Relaxed structures from a DFT study of these cases, among others:
- a parallel bilayer of WSi2N4 on MoSi2N4 in AbBcBbA BcCaCcB stacking; sites lettered from the bottom, anions in capitals, strained to a common lattice
- a parallel bilayer of WSi2N4 on MoSi2N4 in AbBcBbA CaAbAaC stacking; sites lettered from the bottom, anions in capitals, strained to a common lattice
- a parallel bilayer of WSi2N4 on MoSi2N4 midway between AbBcBbA BcCaCcB and AbBcBbA CaAbAaC stacking; sites lettered from the bottom, anions in capitals, strained to a common lattice
- a parallel bilayer of WSi2N4 on MoSi2N4 in AbBcBbA AbBcBbA stacking; sites lettered from the bottom, anions in capitals, strained to a common lattice
- a parallel bilayer of WSi2N4 on MoSi2N4 sliding from AbBcBbA BcCaCcB to AbBcBbA CaAbAaC stacking; sites lettered from the bottom, anions in capitals, strained to a common lattice
- a parallel bilayer of WSi2N4 on MoSi2N4 with its upper layer shifted 1/6 of the cell's long diagonal from AbBcBbA AbBcBbA stacking; sites lettered from the bottom, anions in capitals, strained to a common lattice
- a parallel bilayer of WSi2N4 on MoSi2N4 with its upper layer shifted 5/12 of the cell's long diagonal from AbBcBbA AbBcBbA stacking; sites lettered from the bottom, anions in capitals, strained to a common lattice
- a parallel bilayer of WSi2N4 on MoSi2N4 with its upper layer shifted 7/12 of the cell's long diagonal from AbBcBbA AbBcBbA stacking; sites lettered from the bottom, anions in capitals, strained to a common lattice

They can include metastable forms, forms that only their symmetry keeps from distorting, and reference structures, such as a clean host or a free molecule. Many lattices were held, and may come from another functional.

A free-standing sheet (1 Mo, 4 N and 2 Si atoms), relaxed in r2SCAN+rVV10:
7
Lattice="2.5055 -1.4465 0 2.5055 1.4465 0 0 0 21" pbc="T T F"
N 0 0 7.025
Si 1.67 0 7.519
N 1.67 0 9.254
Mo 3.341 0 10.5
N 1.67 0 11.746
Si 1.67 0 13.481
N 0 0 13.975

A free-standing sheet (1 Mo, 8 N, 4 Si and 1 W atoms), relaxed in r2SCAN+rVV10:
14
Lattice="2.5055 -1.4465 0 2.5055 1.4465 0 0 0 32" pbc="T T F"
N 0 0 7.297
Si 1.67 0 7.791
N 1.67 0 9.526
Mo 3.341 0 10.772
N 1.67 0 12.018
Si 1.67 0 13.752
N 0 0 14.245
N 0 0 17.739
Si 1.67 0 18.231
N 1.67 0 19.964
W 3.341 0 21.22
N 1.67 0 22.477
Si 1.67 0 24.211
N 0 0 24.703

A free-standing sheet (1 Mo, 8 N, 4 Si and 1 W atoms), relaxed in r2SCAN+rVV10 with the layers' lateral shift held:
14
Lattice="2.5055 -1.4465 0 2.5055 1.4465 0 0 0 32" pbc="T T F"
N 0.009 0 7.418
Si 1.679 0 7.913
N 1.674 0 9.647
Mo 3.343 0 10.893
N 1.67 0 12.139
Si 1.659 0 13.873
N 4.998 0 14.366
N 0.847 0 17.619
Si 2.516 0 18.11
N 2.505 0 19.843
W 4.174 0 21.099
N 2.502 0 22.355
Si 2.497 0 24.089
N 0.827 0 24.582

A free-standing sheet (1 Mo, 8 N, 4 Si and 1 W atoms), relaxed in r2SCAN+rVV10:
14
Lattice="2.5055 -1.4465 0 2.5055 1.4465 0 0 0 32" pbc="T T F"
N 0 0 7.549
Si 1.67 0 8.043
N 1.67 0 9.778
Mo 3.341 0 11.023
N 1.67 0 12.269
Si 1.67 0 14.004
N 0 0 14.495
N 1.67 0 17.489
Si 3.341 0 17.979
N 3.341 0 19.713
W 0 0 20.969
N 3.341 0 22.225
Si 3.341 0 23.959
N 1.67 0 24.451

A free-standing sheet (1 Mo, 8 N, 4 Si and 1 W atoms), relaxed in r2SCAN+rVV10 with the layers' lateral shift held:
14
Lattice="2.5055 -1.4465 0 2.5055 1.4465 0 0 0 32" pbc="T T F"
N 5.007 0 7.523
Si 1.667 0 8.018
N 1.669 0 9.752
Mo 3.34 0 10.998
N 1.67 0 12.244
Si 1.675 0 13.978
N 0.005 0 14.47
N 2.084 0 17.514
Si 3.755 0 18.004
N 3.758 0 19.738
W 0.418 0 20.994
N 3.759 0 22.25
Si 3.761 0 23.984
N 2.091 0 24.477

A free-standing sheet (1 Mo, 8 N, 4 Si and 1 W atoms), relaxed in r2SCAN+rVV10 with the layers' lateral shift held:
14
Lattice="2.5055 -1.4465 0 2.5055 1.4465 0 0 0 32" pbc="T T F"
N 0 0 7.508
Si 1.67 0 8.002
N 1.67 0 9.736
Mo 3.34 0 10.982
N 1.67 0 12.228
Si 1.671 0 13.962
N 0 0 14.454
N 2.506 0 17.53
Si 4.177 0 18.02
N 4.175 0 19.754
W 0.835 0 21.01
N 4.175 0 22.266
Si 4.176 0 24
N 2.505 0 24.493

A free-standing sheet (1 Mo, 8 N, 4 Si and 1 W atoms), relaxed in r2SCAN+rVV10 with the layers' lateral shift held:
14
Lattice="2.5055 -1.4465 0 2.5055 1.4465 0 0 0 32" pbc="T T F"
N 0.003 0 7.523
Si 1.673 0 8.018
N 1.672 0 9.752
Mo 3.341 0 10.998
N 1.67 0 12.244
Si 1.667 0 13.978
N 5.006 0 14.471
N 2.928 0 17.514
Si 4.598 0 18.004
N 4.593 0 19.738
W 1.252 0 20.994
N 4.592 0 22.25
Si 4.59 0 23.984
N 2.92 0 24.477

A free-standing sheet (1 Mo, 8 N, 4 Si and 1 W atoms), relaxed in r2SCAN+rVV10:
14
Lattice="2.5055 -1.4465 0 2.5055 1.4465 0 0 0 32" pbc="T T F"
N 0 0 7.549
Si 1.67 0 8.043
N 1.67 0 9.778
Mo 3.341 0 11.023
N 1.67 0 12.269
Si 1.67 0 14.003
N 0 0 14.496
N 3.341 0 17.49
Si 0 0 17.979
N 0 0 19.713
W 1.67 0 20.969
N 0 0 22.225
Si 0 0 23.959
N 3.341 0 24.451

A free-standing sheet (1 Mo, 8 N, 4 Si and 1 W atoms), relaxed in r2SCAN+rVV10 with the layers' lateral shift held:
14
Lattice="2.5055 -1.4465 0 2.5055 1.4465 0 0 0 32" pbc="T T F"
N 5.002 0 7.418
Si 1.661 0 7.913
N 1.666 0 9.647
Mo 3.338 0 10.893
N 1.67 0 12.139
Si 1.681 0 13.873
N 0.013 0 14.366
N 4.163 0 17.619
Si 0.824 0 18.11
N 0.835 0 19.843
W 2.508 0 21.099
N 0.839 0 22.355
Si 0.844 0 24.089
N 4.184 0 24.582

A free-standing sheet (1 Mo, 4 N and 2 Si atoms), relaxed in rev-vdW-DF2:
7
Lattice="2.4968 -1.4517 0 2.4968 1.4517 0 0 0 21" pbc="T T F"
N 4.989 0 7.001
Si 1.663 0 7.507
N 1.668 0 9.251
Mo 3.334 0 10.5
N 1.668 0 11.749
Si 1.663 0 13.493
N 4.989 0 13.999

A free-standing sheet (1 Mo, 4 N and 2 Si atoms), relaxed in rev-vdW-DF2:
7
Lattice="2.5168 -1.4531 0 2.5168 1.4531 0 0 0 21" pbc="T T F"
N 0 0 7.009
Si 1.678 0 7.51
N 1.678 0 9.255
Mo 3.356 0 10.5
N 1.678 0 11.745
Si 1.678 0 13.49
N 0 0 13.991

A free-standing sheet (1 Mo, 8 N, 4 Si and 1 W atoms), relaxed in rev-vdW-DF2:
14
Lattice="2.5168 -1.4531 0 2.5168 1.4531 0 0 0 32" pbc="T T F"
N 0 0 7.271
Si 1.678 0 7.771
N 1.678 0 9.516
Mo 3.356 0 10.762
N 1.678 0 12.007
Si 1.678 0 13.752
N 0 0 14.252
N 0 0 17.729
Si 1.678 0 18.228
N 1.678 0 19.972
W 3.356 0 21.229
N 1.678 0 22.486
Si 1.678 0 24.23
N 0 0 24.729

A free-standing sheet (1 Mo, 8 N, 4 Si and 1 W atoms), relaxed in rev-vdW-DF2 with the layers' lateral shift held:
14
Lattice="2.5168 -1.4531 0 2.5168 1.4531 0 0 0 32" pbc="T T F"
N 0.009 0 7.381
Si 1.686 0 7.882
N 1.682 0 9.627
Mo 3.358 0 10.872
N 1.678 0 12.117
Si 1.667 0 13.862
N 5.021 0 14.362
N 0.85 0 17.619
Si 2.527 0 18.118
N 2.517 0 19.862
W 4.193 0 21.119
N 2.513 0 22.375
Si 2.509 0 24.12
N 0.831 0 24.619

A free-standing sheet (1 Mo, 8 N, 4 Si and 1 W atoms), relaxed in rev-vdW-DF2:
14
Lattice="2.5168 -1.4531 0 2.5168 1.4531 0 0 0 32" pbc="T T F"
N 0 0 7.512
Si 1.678 0 8.013
N 1.678 0 9.758
Mo 3.356 0 11.003
N 1.678 0 12.248
Si 1.678 0 13.993
N 0 0 14.492
N 1.678 0 17.489
Si 3.356 0 17.987
N 3.356 0 19.731
W 0 0 20.988
N 3.356 0 22.245
Si 3.356 0 23.989
N 1.678 0 24.488

A free-standing sheet (1 Mo, 8 N, 4 Si and 1 W atoms), relaxed in rev-vdW-DF2 with the layers' lateral shift held:
14
Lattice="2.5168 -1.4531 0 2.5168 1.4531 0 0 0 32" pbc="T T F"
N 5.03 0 7.489
Si 1.674 0 7.99
N 1.676 0 9.735
Mo 3.355 0 10.981
N 1.678 0 12.226
Si 1.683 0 13.971
N 0.005 0 14.47
N 2.093 0 17.511
Si 3.772 0 18.009
N 3.775 0 19.754
W 0.42 0 21.01
N 3.776 0 22.267
Si 3.778 0 24.012
N 2.1 0 24.511

A free-standing sheet (1 Mo, 8 N, 4 Si and 1 W atoms), relaxed in rev-vdW-DF2 with the layers' lateral shift held:
14
Lattice="2.5168 -1.4531 0 2.5168 1.4531 0 0 0 32" pbc="T T F"
N 0 0 7.47
Si 1.678 0 7.971
N 1.678 0 9.716
Mo 3.355 0 10.962
N 1.678 0 12.207
Si 1.679 0 13.952
N 0 0 14.452
N 2.517 0 17.53
Si 4.196 0 18.028
N 4.194 0 19.772
W 0.839 0 21.029
N 4.194 0 22.286
Si 4.194 0 24.03
N 2.517 0 24.53

A free-standing sheet (1 Mo, 8 N, 4 Si and 1 W atoms), relaxed in rev-vdW-DF2 with the layers' lateral shift held:
14
Lattice="2.5168 -1.4531 0 2.5168 1.4531 0 0 0 32" pbc="T T F"
N 0.003 0 7.49
Si 1.681 0 7.99
N 1.679 0 9.736
Mo 3.356 0 10.981
N 1.678 0 12.226
Si 1.674 0 13.971
N 5.029 0 14.471
N 2.941 0 17.511
Si 4.619 0 18.009
N 4.614 0 19.753
W 1.257 0 21.01
N 4.613 0 22.267
Si 4.611 0 24.011
N 2.933 0 24.51

A free-standing sheet (1 Mo, 8 N, 4 Si and 1 W atoms), relaxed in rev-vdW-DF2:
14
Lattice="2.5168 -1.4531 0 2.5168 1.4531 0 0 0 32" pbc="T T F"
N 0 0 7.512
Si 1.678 0 8.013
N 1.678 0 9.758
Mo 3.356 0 11.003
N 1.678 0 12.248
Si 1.678 0 13.993
N 0 0 14.493
N 3.356 0 17.489
Si 0 0 17.987
N 0 0 19.731
W 1.678 0 20.988
N 0 0 22.245
Si 0 0 23.989
N 3.356 0 24.488

A free-standing sheet (1 Mo, 8 N, 4 Si and 1 W atoms), relaxed in rev-vdW-DF2 with the layers' lateral shift held:
14
Lattice="2.5168 -1.4531 0 2.5168 1.4531 0 0 0 32" pbc="T T F"
N 5.025 0 7.381
Si 1.67 0 7.882
N 1.674 0 9.627
Mo 3.354 0 10.872
N 1.678 0 12.117
Si 1.688 0 13.862
N 0.012 0 14.363
N 4.183 0 17.619
Si 0.828 0 18.118
N 0.839 0 19.862
W 2.519 0 21.119
N 0.843 0 22.375
Si 0.847 0 24.12
N 4.203 0 24.619

A free-standing sheet (1 Mo, 4 N and 2 Si atoms), relaxed in optB86b-vdW:
7
Lattice="2.4963 -1.4514 0 2.4963 1.4514 0 0 0 21" pbc="T T F"
N 4.988 0 6.997
Si 1.663 0 7.506
N 1.668 0 9.251
Mo 3.334 0 10.5
N 1.668 0 11.749
Si 1.663 0 13.494
N 4.988 0 14.003

A free-standing sheet (4 N, 2 Si and 1 W atoms), relaxed in optB86b-vdW:
7
Lattice="2.5364 -1.4542 0 2.5364 1.4542 0 0 0 21" pbc="T T F"
N 0.005 0 7.005
Si 1.692 0 7.501
N 1.687 0 9.247
W 3.376 0 10.5
N 1.687 0 11.753
Si 1.692 0 13.499
N 0.005 0 13.995

A free-standing sheet (1 Mo, 4 N and 2 Si atoms), relaxed in optB86b-vdW:
7
Lattice="2.5164 -1.4528 0 2.5164 1.4528 0 0 0 21" pbc="T T F"
N 0 0 7.006
Si 1.678 0 7.509
N 1.678 0 9.255
Mo 3.355 0 10.5
N 1.678 0 11.745
Si 1.678 0 13.491
N 0 0 13.994

A free-standing sheet (1 Mo, 8 N, 4 Si and 1 W atoms), relaxed in optB86b-vdW:
14
Lattice="2.5164 -1.4528 0 2.5164 1.4528 0 0 0 32" pbc="T T F"
N 0 0 7.27
Si 1.678 0 7.774
N 1.678 0 9.519
Mo 3.355 0 10.764
N 1.678 0 12.01
Si 1.678 0 13.755
N 0 0 14.259
N 0 0 17.723
Si 1.678 0 18.225
N 1.678 0 19.969
W 3.355 0 21.226
N 1.678 0 22.483
Si 1.678 0 24.228
N 0 0 24.73

A free-standing sheet (1 Mo, 8 N, 4 Si and 1 W atoms), relaxed in optB86b-vdW with the layers' lateral shift held:
14
Lattice="2.5164 -1.4528 0 2.5164 1.4528 0 0 0 32" pbc="T T F"
N 0.009 0 7.381
Si 1.686 0 7.884
N 1.682 0 9.629
Mo 3.358 0 10.875
N 1.678 0 12.12
Si 1.666 0 13.865
N 5.02 0 14.368
N 0.851 0 17.613
Si 2.527 0 18.114
N 2.516 0 19.859
W 4.192 0 21.116
N 2.513 0 22.373
Si 2.508 0 24.118
N 0.83 0 24.62

A free-standing sheet (1 Mo, 8 N, 4 Si and 1 W atoms), relaxed in optB86b-vdW:
14
Lattice="2.5164 -1.4528 0 2.5164 1.4528 0 0 0 32" pbc="T T F"
N 0 0 7.51
Si 1.678 0 8.013
N 1.678 0 9.759
Mo 3.355 0 11.004
N 1.678 0 12.249
Si 1.678 0 13.994
N 0 0 14.496
N 1.678 0 17.484
Si 3.355 0 17.985
N 3.355 0 19.73
W 0 0 20.987
N 3.355 0 22.244
Si 3.355 0 23.989
N 1.678 0 24.491

A free-standing sheet (1 Mo, 8 N, 4 Si and 1 W atoms), relaxed in optB86b-vdW with the layers' lateral shift held:
14
Lattice="2.5164 -1.4528 0 2.5164 1.4528 0 0 0 32" pbc="T T F"
N 5.029 0 7.486
Si 1.674 0 7.99
N 1.676 0 9.735
Mo 3.354 0 10.98
N 1.677 0 12.226
Si 1.683 0 13.971
N 0.005 0 14.473
N 2.093 0 17.507
Si 3.771 0 18.009
N 3.774 0 19.753
W 0.42 0 21.01
N 3.776 0 22.267
Si 3.778 0 24.012
N 2.1 0 24.514

A free-standing sheet (1 Mo, 8 N, 4 Si and 1 W atoms), relaxed in optB86b-vdW with the layers' lateral shift held:
14
Lattice="2.5164 -1.4528 0 2.5164 1.4528 0 0 0 32" pbc="T T F"
N 0 0 7.468
Si 1.677 0 7.972
N 1.677 0 9.717
Mo 3.355 0 10.963
N 1.677 0 12.208
Si 1.679 0 13.953
N 0 0 14.456
N 2.517 0 17.525
Si 4.195 0 18.026
N 4.194 0 19.771
W 0.839 0 21.028
N 4.194 0 22.285
Si 4.194 0 24.03
N 2.516 0 24.532

A free-standing sheet (1 Mo, 8 N, 4 Si and 1 W atoms), relaxed in optB86b-vdW with the layers' lateral shift held:
14
Lattice="2.5164 -1.4528 0 2.5164 1.4528 0 0 0 32" pbc="T T F"
N 0.003 0 7.486
Si 1.681 0 7.99
N 1.679 0 9.735
Mo 3.356 0 10.981
N 1.677 0 12.226
Si 1.674 0 13.971
N 5.028 0 14.474
N 2.941 0 17.508
Si 4.618 0 18.008
N 4.613 0 19.753
W 1.257 0 21.01
N 4.612 0 22.267
Si 4.61 0 24.012
N 2.932 0 24.514

A free-standing sheet (1 Mo, 8 N, 4 Si and 1 W atoms), relaxed in optB86b-vdW:
14
Lattice="2.5164 -1.4528 0 2.5164 1.4528 0 0 0 32" pbc="T T F"
N 0 0 7.51
Si 1.678 0 8.013
N 1.678 0 9.759
Mo 3.355 0 11.004
N 1.678 0 12.249
Si 1.678 0 13.994
N 0 0 14.497
N 3.355 0 17.485
Si 0 0 17.985
N 0 0 19.73
W 1.678 0 20.987
N 0 0 22.244
Si 0 0 23.989
N 3.355 0 24.49

A free-standing sheet (1 Mo, 8 N, 4 Si and 1 W atoms), relaxed in optB86b-vdW with the layers' lateral shift held:
14
Lattice="2.5164 -1.4528 0 2.5164 1.4528 0 0 0 32" pbc="T T F"
N 5.024 0 7.38
Si 1.669 0 7.884
N 1.674 0 9.629
Mo 3.353 0 10.875
N 1.678 0 12.12
Si 1.689 0 13.865
N 0.012 0 14.368
N 4.182 0 17.613
Si 0.828 0 18.114
N 0.839 0 19.859
W 2.519 0 21.116
N 0.843 0 22.373
Si 0.847 0 24.118
N 4.202 0 24.62

A free-standing sheet (1 Mo, 4 N and 2 Si atoms), relaxed in LDA:
7
Lattice="2.4754 -1.4392 0 2.4754 1.4392 0 0 0 21" pbc="T T F"
N 4.946 0 7.034
Si 1.649 0 7.534
N 1.654 0 9.266
Mo 3.306 0 10.5
N 1.654 0 11.734
Si 1.649 0 13.466
N 4.946 0 13.966

A free-standing sheet (4 N, 2 Si and 1 W atoms), relaxed in LDA:
7
Lattice="2.5159 -1.4425 0 2.5159 1.4425 0 0 0 21" pbc="T T F"
N 0.005 0 7.042
Si 1.679 0 7.529
N 1.674 0 9.261
W 3.349 0 10.5
N 1.674 0 11.739
Si 1.679 0 13.471
N 0.005 0 13.958

A free-standing sheet (1 Mo, 4 N and 2 Si atoms), relaxed in LDA:
7
Lattice="2.4957 -1.4409 0 2.4957 1.4409 0 0 0 21" pbc="T T F"
N 0 0 7.044
Si 1.664 0 7.537
N 1.664 0 9.27
Mo 3.328 0 10.5
N 1.664 0 11.73
Si 1.664 0 13.463
N 0 0 13.956

A free-standing sheet (1 Mo, 8 N, 4 Si and 1 W atoms), relaxed in LDA:
14
Lattice="2.4957 -1.4409 0 2.4957 1.4409 0 0 0 32" pbc="T T F"
N 0 0 7.265
Si 1.664 0 7.759
N 1.664 0 9.492
Mo 3.328 0 10.722
N 1.664 0 11.952
Si 1.664 0 13.685
N 0 0 14.178
N 0 0 17.8
Si 1.664 0 18.292
N 1.664 0 20.024
W 3.328 0 21.267
N 1.664 0 22.51
Si 1.664 0 24.242
N 0 0 24.734

A free-standing sheet (1 Mo, 8 N, 4 Si and 1 W atoms), relaxed in LDA with the layers' lateral shift held:
14
Lattice="2.4957 -1.4409 0 2.4957 1.4409 0 0 0 32" pbc="T T F"
N 0.006 0 7.41
Si 1.67 0 7.904
N 1.667 0 9.637
Mo 3.329 0 10.867
N 1.664 0 12.097
Si 1.656 0 13.829
N 4.983 0 14.322
N 0.84 0 17.656
Si 2.503 0 18.148
N 2.496 0 19.88
W 4.158 0 21.123
N 2.493 0 22.366
Si 2.49 0 24.098
N 0.826 0 24.59

A free-standing sheet (1 Mo, 8 N, 4 Si and 1 W atoms), relaxed in LDA:
14
Lattice="2.4957 -1.4409 0 2.4957 1.4409 0 0 0 32" pbc="T T F"
N 0 0 7.578
Si 1.664 0 8.072
N 1.664 0 9.805
Mo 3.328 0 11.034
N 1.664 0 12.264
Si 1.664 0 13.997
N 0 0 14.489
N 1.664 0 17.488
Si 3.328 0 17.98
N 3.328 0 19.712
W 0 0 20.955
N 3.328 0 22.198
Si 3.328 0 23.93
N 1.664 0 24.422

A free-standing sheet (1 Mo, 8 N, 4 Si and 1 W atoms), relaxed in LDA with the layers' lateral shift held:
14
Lattice="2.4957 -1.4409 0 2.4957 1.4409 0 0 0 32" pbc="T T F"
N 4.988 0 7.55
Si 1.661 0 8.044
N 1.662 0 9.777
Mo 3.327 0 11.006
N 1.664 0 12.236
Si 1.668 0 13.969
N 0.004 0 14.461
N 2.076 0 17.516
Si 3.741 0 18.008
N 3.743 0 19.74
W 0.416 0 20.983
N 3.744 0 22.226
Si 3.746 0 23.958
N 2.082 0 24.45

A free-standing sheet (1 Mo, 8 N, 4 Si and 1 W atoms), relaxed in LDA with the layers' lateral shift held:
14
Lattice="2.4957 -1.4409 0 2.4957 1.4409 0 0 0 32" pbc="T T F"
N 0 0 7.524
Si 1.664 0 8.018
N 1.664 0 9.751
Mo 3.327 0 10.981
N 1.664 0 12.211
Si 1.665 0 13.943
N 0 0 14.436
N 2.496 0 17.542
Si 4.16 0 18.034
N 4.159 0 19.766
W 0.832 0 21.009
N 4.159 0 22.251
Si 4.159 0 23.983
N 2.495 0 24.476

A free-standing sheet (1 Mo, 8 N, 4 Si and 1 W atoms), relaxed in LDA with the layers' lateral shift held:
14
Lattice="2.4957 -1.4409 0 2.4957 1.4409 0 0 0 32" pbc="T T F"
N 0.003 0 7.55
Si 1.666 0 8.044
N 1.665 0 9.777
Mo 3.328 0 11.007
N 1.664 0 12.237
Si 1.661 0 13.969
N 4.988 0 14.462
N 2.916 0 17.517
Si 4.58 0 18.008
N 4.575 0 19.739
W 1.247 0 20.982
N 4.574 0 22.225
Si 4.573 0 23.957
N 2.909 0 24.45

A free-standing sheet (1 Mo, 8 N, 4 Si and 1 W atoms), relaxed in LDA:
14
Lattice="2.4957 -1.4409 0 2.4957 1.4409 0 0 0 32" pbc="T T F"
N 0 0 7.578
Si 1.664 0 8.072
N 1.664 0 9.805
Mo 3.328 0 11.035
N 1.664 0 12.265
Si 1.664 0 13.997
N 0 0 14.49
N 3.328 0 17.489
Si 0 0 17.98
N 0 0 19.711
W 1.664 0 20.954
N 0 0 22.197
Si 0 0 23.929
N 3.328 0 24.422

A free-standing sheet (1 Mo, 8 N, 4 Si and 1 W atoms), relaxed in LDA with the layers' lateral shift held:
14
Lattice="2.4957 -1.4409 0 2.4957 1.4409 0 0 0 32" pbc="T T F"
N 4.985 0 7.411
Si 1.658 0 7.905
N 1.661 0 9.637
Mo 3.326 0 10.867
N 1.664 0 12.097
Si 1.671 0 13.83
N 0.008 0 14.323
N 4.151 0 17.655
Si 0.824 0 18.147
N 0.832 0 19.879
W 2.497 0 21.122
N 0.834 0 22.365
Si 0.838 0 24.097
N 4.165 0 24.589

A free-standing sheet (1 Mo, 8 N, 4 Si and 1 W atoms), relaxed in r2SCAN+rVV10 with the layers' lateral shift held:
14
Lattice="2.5055 -1.4465 0 2.5055 1.4465 0 0 0 32" pbc="T T F"
N 2.505 1.437 7.471
Si 1.67 -0.01 7.966
N 1.67 -0.005 9.7
Mo 3.34 -0.002 10.946
N 1.67 0 12.192
Si 1.671 0.013 13.927
N 2.506 -1.433 14.419
N 2.506 0.348 17.565
Si 4.177 0.35 18.056
N 4.176 0.361 19.79
W 0.835 0.364 21.046
N 4.176 0.366 22.302
Si 4.176 0.371 24.036
N 2.505 0.371 24.529
